Relaxed structures: Im-3m Mo(110) on P-3m1 CaMg2As2(0001)

7 cells of Mo(110) on 3 of CaMg2As2(0001), with [1-10] along [11-20]; the film is strained by +2.2% and −2.6% in the plane and +0.4% along its normal. The learned potential PET-MAD placed the film on the substrate, for up to three pairs of terminations. DFT then relaxed up to 6 Å on each side of the interface, with the rest of the substrate held and the rest of the film rigid, and the same atoms of each slab alone.

The interface (As18Ca9Mg18Mo42), relaxed in r2SCAN+rVV10:
87
Lattice="4.3354 0 0 -2.1677 11.2638 0 0 0 46.08" pbc="T T F"
Mg 2.165 1.256 6.773
Mg -0.003 5.011 6.773
Mg 2.165 8.765 6.773
As -0.002 2.506 7.392
As 2.166 6.261 7.392
As -0.002 10.015 7.392
Ca 0.004 0.004 9.226
Ca 2.171 3.759 9.226
Ca 0.004 7.513 9.226
As 2.168 1.251 10.973
As 0 5.006 10.973
As 2.168 8.76 10.973
Mg 0 2.503 11.792
Mg 2.168 6.258 11.792
Mg 0 10.012 11.792
Mg 2.168 1.252 13.694
Mg 0 5.006 13.694
Mg 2.168 8.761 13.694
As 0 2.503 14.513
As 2.168 6.258 14.513
As 0 10.012 14.513
Ca 0 0 16.293
Ca 2.168 3.755 16.293
Ca 0 7.509 16.293
As 2.168 1.252 18.073
As 0 5.006 18.073
As 2.168 8.761 18.073
Mg 0 2.503 18.891
Mg 2.168 6.258 18.891
Mg 0 10.012 18.891
Mg 2.168 1.252 20.793
Mg 0 5.006 20.793
Mg 2.168 8.761 20.793
As 0 2.536 21.572
As 0.002 9.951 21.591
As 2.168 6.279 21.702
Ca -2.161 11.248 23.163
Ca 2.164 3.787 23.457
Ca 0.001 7.534 23.555
As 2.181 1.234 24.576
Mg 0.015 1.607 25.983
Mg 2.175 6.1 25.995
As 2.172 8.855 26.023
Mg 0.005 10.479 25.972
As 0.007 4.363 26.121
Mo 2.194 1.085 28.223
Mo 2.194 4.272 28.216
Mo 2.191 10.723 28.246
Mo 0.025 5.875 28.306
Mo 0.024 9.037 28.252
Mo 0.02 2.758 28.398
Mo 2.191 7.526 28.35
Mo 0.026 10.743 30.426
Mo 0.026 1.064 30.484
Mo 2.193 2.688 30.467
Mo 0.024 4.326 30.485
Mo 2.194 5.873 30.498
Mo 0.022 7.554 30.505
Mo 2.193 9.124 30.474
Mo 2.192 1.07 32.71
Mo 0.027 2.683 32.699
Mo 2.191 4.291 32.702
Mo 0.027 5.903 32.715
Mo 2.19 7.527 32.713
Mo 0.025 9.132 32.697
Mo 2.194 10.736 32.687
Mo 0.025 1.08 34.949
Mo 2.193 2.689 34.949
Mo 0.025 4.298 34.949
Mo 2.193 5.907 34.949
Mo 0.025 7.517 34.949
Mo 2.193 9.126 34.949
Mo 0.025 10.735 34.949
Mo 2.194 1.077 37.177
Mo 0.026 2.686 37.177
Mo 2.194 4.295 37.177
Mo 0.026 5.904 37.177
Mo 2.194 7.513 37.177
Mo 0.026 9.122 37.177
Mo 2.194 10.731 37.177
Mo 0.024 1.079 39.324
Mo 2.192 2.688 39.324
Mo 0.024 4.298 39.324
Mo 2.192 5.907 39.324
Mo 0.024 7.516 39.324
Mo 2.192 9.125 39.324
Mo 0.024 10.734 39.324

The strained slab of Im-3m Mo(110) alone (Mo42), relaxed in r2SCAN+rVV10:
42
Lattice="4.3354 0 0 -2.1677 11.2638 0 0 0 24" pbc="T T F"
Mo 2.197 1.079 6.48
Mo 0.029 2.688 6.48
Mo 2.197 4.297 6.48
Mo 0.029 5.906 6.48
Mo 2.197 7.515 6.48
Mo 0.029 9.124 6.48
Mo 2.197 10.733 6.48
Mo 0.029 1.079 8.63
Mo 2.196 2.688 8.63
Mo 0.029 4.297 8.63
Mo 2.196 5.906 8.63
Mo 0.029 7.516 8.63
Mo 2.196 9.125 8.63
Mo 0.029 10.734 8.63
Mo 2.197 1.079 10.862
Mo 0.029 2.688 10.862
Mo 2.197 4.297 10.862
Mo 0.029 5.906 10.862
Mo 2.197 7.515 10.862
Mo 0.029 9.124 10.862
Mo 2.197 10.734 10.862
Mo 0.029 1.08 13.111
Mo 2.197 2.689 13.111
Mo 0.029 4.298 13.111
Mo 2.197 5.907 13.111
Mo 0.029 7.516 13.111
Mo 2.197 9.126 13.111
Mo 0.029 10.735 13.111
Mo 2.197 1.077 15.339
Mo 0.03 2.686 15.339
Mo 2.197 4.295 15.339
Mo 0.03 5.904 15.339
Mo 2.197 7.513 15.339
Mo 0.03 9.122 15.339
Mo 2.197 10.731 15.339
Mo 0.028 1.079 17.485
Mo 2.195 2.688 17.485
Mo 0.028 4.297 17.485
Mo 2.195 5.907 17.485
Mo 0.028 7.516 17.485
Mo 2.195 9.125 17.485
Mo 0.027 10.734 17.485
